Relaxed structures: InP/InP0.6875Sb0.3125 on InP(001)

Each layer is strained to the substrate's lattice, and an alloy is one quasirandom cell.

A superlattice of the two layers (In48P42Sb6), relaxed in r2SCAN:
96
Lattice="8.3226 0 0 0 8.3226 0 0 0 36.5337" pbc="T T T"
In 4.132 4.175 0.724
In 0.002 8.316 0.696
In 4.159 8.302 0.666
In 0.024 4.157 0.758
P 2.088 4.163 2.24
P 6.231 4.164 2.188
P 2.089 8.313 2.175
P 6.233 8.314 2.167
In 2.087 2.061 3.679
In 6.234 2.074 3.659
In 6.238 6.244 3.67
In 2.082 6.255 3.69
P 8.317 2.074 5.145
P 4.166 2.074 5.159
P 4.165 6.245 5.164
P 8.316 6.245 5.157
In 4.163 -0.001 6.645
In 8.32 0.002 6.638
In 4.162 4.159 6.639
In 8.321 4.157 6.632
P 2.078 0 8.12
P 6.244 0 8.119
P 2.078 4.16 8.121
P 6.244 4.16 8.121
In 2.08 2.079 9.606
In 6.242 2.076 9.601
In 2.079 6.243 9.605
In 6.244 6.246 9.599
P 4.165 2.073 11.085
P 8.318 2.072 11.086
P 4.165 6.251 11.082
P 8.318 6.25 11.087
In 4.177 4.163 12.549
In 0.001 0.001 12.585
In 4.161 0 12.583
In 8.305 4.16 12.552
P 2.081 4.161 13.992
P 2.081 0.001 14.073
P 6.242 0.002 14.077
P 6.24 4.162 14.055
In 2.085 2.123 15.51
In 2.081 6.2 15.506
In 6.237 2.09 15.555
In 6.241 6.236 15.553
P 0.021 2.129 17.018
P 4.14 2.123 17.021
P 0.022 6.201 17.013
P 4.139 6.199 17.012
In 0.108 0.001 18.411
In 4.045 8.319 18.414
In 0.003 4.169 18.581
In 4.162 4.166 18.577
P 2.079 8.317 20.007
P 2.086 4.173 20.075
P 6.24 4.171 20.09
Sb 6.237 8.313 20.058
In 2.08 2.055 21.516
In 2.094 6.275 21.547
In 6.238 2.194 21.687
In 6.227 6.129 21.72
P 0.049 2.07 23.075
P 4.106 2.071 23.082
P 0.052 6.259 23.095
P 4.108 6.257 23.152
In 0.117 4.158 24.517
In 0.012 0.01 24.613
In 4.023 4.129 24.563
In 4.155 0.042 24.658
P 6.27 0.072 26.142
P 2.047 4.114 26.134
P 2.061 0.034 26.154
Sb 6.253 4.14 26.187
In 2.073 6.211 27.545
In 1.989 2.1 27.702
In 6.226 6.424 27.723
In 6.393 1.953 27.884
P 0.088 2.096 29.432
Sb 0.052 6.23 29.416
Sb 4.089 6.212 29.433
Sb 4.128 2.078 29.45
In 0.172 0.126 31.025
In 0.005 4.042 31.127
In 3.953 8.302 31.194
In 4.187 4.146 31.282
Sb 6.27 0.007 32.662
P 2.054 4.134 32.696
P 6.294 4.121 32.715
P 2.01 0.021 32.781
In 2.041 6.212 34.206
In 2.073 2.104 34.255
In 6.279 6.119 34.3
In 6.243 2.172 34.351
P 4.138 6.209 35.706
P 0.022 2.105 35.788
P 4.134 2.106 35.771
P 0.024 6.206 35.78
